Relaxed surfaces of Sr4Sb6O19 (I23)

Miller indices refer to the conventional cell with roughly a = 9.4 Å. A slab's termination, or an adsorbate's site, needn't be the most stable one. Unless it was free, the lattice is the bulk crystal's, which may come from another functional.

A (111) slab (76 O, 24 Sb and 16 Sr atoms), relaxed in r2SCAN with the first 44 atoms held:
116
Lattice="13.2684 0 0 6.6342 11.4907 0 0 0 25.9269" pbc="T T F"
Sb 4.392 1.295 10.979
Sb 9.951 3.156 10.979
Sb 5.559 7.04 10.979
Sb 7.709 0.62 11.933
Sb 3.317 4.504 11.933
Sb 8.877 6.366 11.933
Sr 13.268 2.253 12.014
Sr 8.585 10.364 12.014
Sr 17.951 10.364 12.014
O 8.477 2.415 12.087
O 4.487 2.942 12.087
O 6.938 6.133 12.087
O 10.88 6.282 12.051
O 15.656 6.282 12.051
O 13.268 10.418 12.051
Sr 13.268 7.66 12.491
O 4.132 0.258 12.62
O 10.979 3.449 12.62
O 4.792 7.783 12.62
O 0 0 12.81
O 15.254 3.625 13.117
O 8.781 7.959 13.117
O 15.771 11.397 13.117
O 12.964 5.193 13.417
O 15.558 8.631 13.417
O 11.283 9.158 13.417
O 6.634 1.073 13.569
O 4.246 5.209 13.569
O 9.022 5.209 13.569
Sb 11.026 5.125 13.688
Sb 16.585 6.986 13.688
Sb 12.194 10.87 13.688
Sb 14.343 4.451 14.641
Sb 9.951 8.335 14.641
Sb 15.511 10.196 14.641
Sr 4.683 2.704 14.722
Sr 8.585 2.704 14.722
Sr 6.634 6.083 14.722
O 13.268 2.757 14.76
O 15.111 6.245 14.795
O 11.122 6.772 14.795
O 13.573 9.964 14.795
O 9.022 10.112 14.76
O 17.515 10.112 14.76
O 14.622 3.322 7.797
O 8.834 8.658 7.797
O 16.349 11.002 7.797
O 2.591 0.644 7.948
O 11.415 1.922 7.948
O 5.897 8.925 7.948
O 12.667 5.131 7.986
O 15.76 8.404 7.986
O 11.379 9.446 7.986
Sb 12.627 3.328 8.529
Sb 17.341 9.271 8.529
Sb 9.837 10.382 8.529
Sb 10.208 0.797 9.154
Sb 2.22 2.251 9.154
Sr 15.056 6.352 9.182
Sr 11.241 6.766 9.182
Sb 7.474 8.442 9.154
Sr 13.507 9.863 9.182
O 4.215 2.443 9.346
O 9.045 2.429 9.346
O 6.642 6.619 9.346
O 13.565 2.054 9.68
O 8.264 10.207 9.68
O 17.976 10.721 9.68
Sr 6.634 3.83 9.943
O 11.469 4.002 10.018
O 17.336 7.931 10.018
O 11 11.048 10.018
O 13.268 7.66 10.099
O 15.477 4.041 10.375
O 9.029 7.558 10.375
O 15.299 11.383 10.375
O 6.33 1.426 10.749
O 8.868 4.769 10.749
O 4.704 5.296 10.749
O 2.413 1.306 10.912
O 10.931 1.437 10.912
O 6.559 8.748 10.912
Sr 0 0 15.077
O 4.741 0.119 15.322
O 10.795 4.046 15.322
O 4.367 7.325 15.322
O 6.634 3.83 15.716
O 8.767 0.364 15.827
O 2.566 3.716 15.827
O 8.569 7.41 15.827
O 13.372 4.957 16.288
O 10.876 8.923 16.288
O 15.558 9.102 16.288
O 2.207 0.836 16.382
O 11.441 1.493 16.382
O 6.254 9.162 16.382
Sb 12.235 3.324 16.529
Sb 17.541 8.934 16.529
Sb 10.03 10.724 16.529
Sb 9.921 0.77 17.309
Sb 2.341 2.514 17.309
Sr 11.461 6.443 17.323
Sr 15.227 6.704 17.323
Sb 7.641 8.206 17.309
Sr 13.117 9.834 17.323
O 13.794 2.626 17.793
O 8.646 9.722 17.793
O 17.365 10.633 17.793
O 13.268 7.66 17.935
Sr 6.634 3.83 17.968
O 11.344 4.022 18
O 17.381 7.813 18
O 11.08 11.146 18
O 8.726 1.936 18.114
O 3.948 2.966 18.114
O 7.229 6.589 18.114

A (210) slab (95 O, 30 Sb and 20 Sr atoms), relaxed in r2SCAN with the first 75 atoms held:
145
Lattice="9.3821 0 0 0 20.9791 0 0 0 29.1071" pbc="T T F"
O 9.281 12.96 11.896
O 3.137 5.316 12.03
O 6.245 5.496 12.121
O 4.792 3.116 12.219
Sr 8.003 17.4 12.152
Sb 1.52 0 12.398
Sb 7.862 0 12.398
O 1.314 10.49 12.398
O 4.691 10.49 12.398
O 8.068 10.49 12.398
Sr 8.003 3.579 12.645
O 4.792 17.863 12.578
O 6.245 15.483 12.676
O 3.137 15.663 12.767
O 9.281 8.02 12.901
O 0 1.175 12.986
O 2.707 1.435 13.003
Sr 6.071 8.639 13.015
Sb 4.691 1.359 13.078
Sb 4.691 4.876 13.137
O 6.676 1.345 13.184
O 0 15.273 13.321
O 4.691 20.391 13.574
O 1.984 13.34 13.711
Sb 0 9.81 13.758
Sb 0 13.326 13.817
Sr 1.38 6.047 13.879
O 7.398 13.25 13.892
O 4.691 13.51 13.909
O 4.59 6.666 13.994
O 7.828 20.001 14.128
Sr 3.311 11.107 14.249
O 1.554 20.182 14.219
O 0.101 17.801 14.317
O 0 4.196 14.496
O 3.377 4.196 14.496
O 6.005 4.196 14.496
Sb 3.171 14.685 14.496
Sb 6.211 14.685 14.496
O 0.101 11.569 14.676
Sr 3.311 18.264 14.743
O 1.554 9.189 14.774
O 7.828 9.369 14.864
O 4.59 1.726 14.999
Sr 1.38 2.345 15.113
O 4.691 15.861 15.084
O 7.398 16.121 15.101
Sb 0 16.045 15.176
Sb 0 19.561 15.235
O 1.984 16.03 15.282
O 4.691 8.979 15.419
O 0 14.098 15.672
O 6.676 7.047 15.809
Sb 4.691 3.516 15.856
Sb 4.691 7.032 15.915
O 2.707 6.956 15.989
O 0 7.216 16.007
Sr 6.071 20.732 15.977
O 9.281 0.372 16.092
O 3.137 13.708 16.226
Sr 8.003 4.813 16.347
O 6.245 13.888 16.316
O 4.792 11.508 16.415
Sb 1.52 8.392 16.594
Sb 7.862 8.392 16.594
O 1.314 18.881 16.594
O 4.691 18.881 16.594
O 8.068 18.881 16.594
O 4.792 5.276 16.774
Sr 8.003 11.97 16.841
O 6.245 2.895 16.872
O 3.137 3.076 16.962
O 9.281 16.411 17.097
O 0 9.567 17.182
Sr 6.071 17.03 17.211
O 0.04 3.39 8.331
O 0.004 6.708 9.105
O 2.112 4.899 9.426
Sb 9.311 1.69 9.648
Sb 0.085 4.841 9.648
O 7.441 4.777 9.669
O 4.712 5.066 9.654
O 1.535 11.65 9.904
O 7.756 11.757 10.015
O 4.702 18.745 9.957
O 0.112 9.376 10.134
Sr 3.281 2.613 10.335
Sb 6.259 6.124 10.302
Sb 3.195 6.196 10.319
O 1.543 0.893 10.525
O 4.715 7.458 10.465
Sr 3.041 9.994 10.714
O 7.788 1.192 10.756
O 0.311 3.257 10.837
O 2.052 7.642 10.814
O 7.317 7.65 10.786
Sb 9.339 7.652 10.898
Sb 9.358 11.244 10.918
O 4.645 0.647 11.225
O 0.072 5.746 11.495
Sb 4.61 16.165 11.642
Sb 4.687 19.622 11.622
O 6.699 19.607 11.672
O 2.723 19.59 11.83
O 9.36 19.838 11.802
Sr 6.31 12.236 11.924
O 2.711 9.853 17.1
Sb 4.687 9.753 17.305
O 6.673 9.7 17.433
Sb 4.72 13.146 17.427
O 9.312 2.65 17.642
O 4.691 7.774 17.758
Sr 1.417 14.622 17.937
O 2.004 0.744 18.05
Sb 9.304 0.693 18.093
Sb 9.296 18.128 18.078
O 7.273 0.642 18.166
O 7.934 7.417 18.31
Sr 2.959 19.379 18.264
O 4.632 0.864 18.444
O 1.512 7.669 18.449
O 0.372 12.56 18.434
Sb 3.118 2.178 18.645
O 9.213 5.069 18.595
O 6.182 12.801 18.585
Sb 6.174 2.142 18.662
O 3.347 13.222 18.755
O 1.515 17.485 18.946
O 0.179 19.937 18.853
O 7.695 17.592 18.959
O 4.481 10.194 19.14
Sr 2.089 11.137 19.112
Sr 3.49 5.846 19.227
O 4.649 3.204 19.378
Sb 0.075 6.791 19.511
Sb 0.007 3.36 19.605
O 2.03 3.413 19.591
O 7.29 3.28 19.669
O 0.025 1.438 19.92
Sr 6.221 8.405 19.873
O 1.546 6.285 20.594
O 5.264 6.417 20.61
O 8.196 7.204 20.875
O 9.163 4.173 21.278
Sr 6.984 5.175 21.477
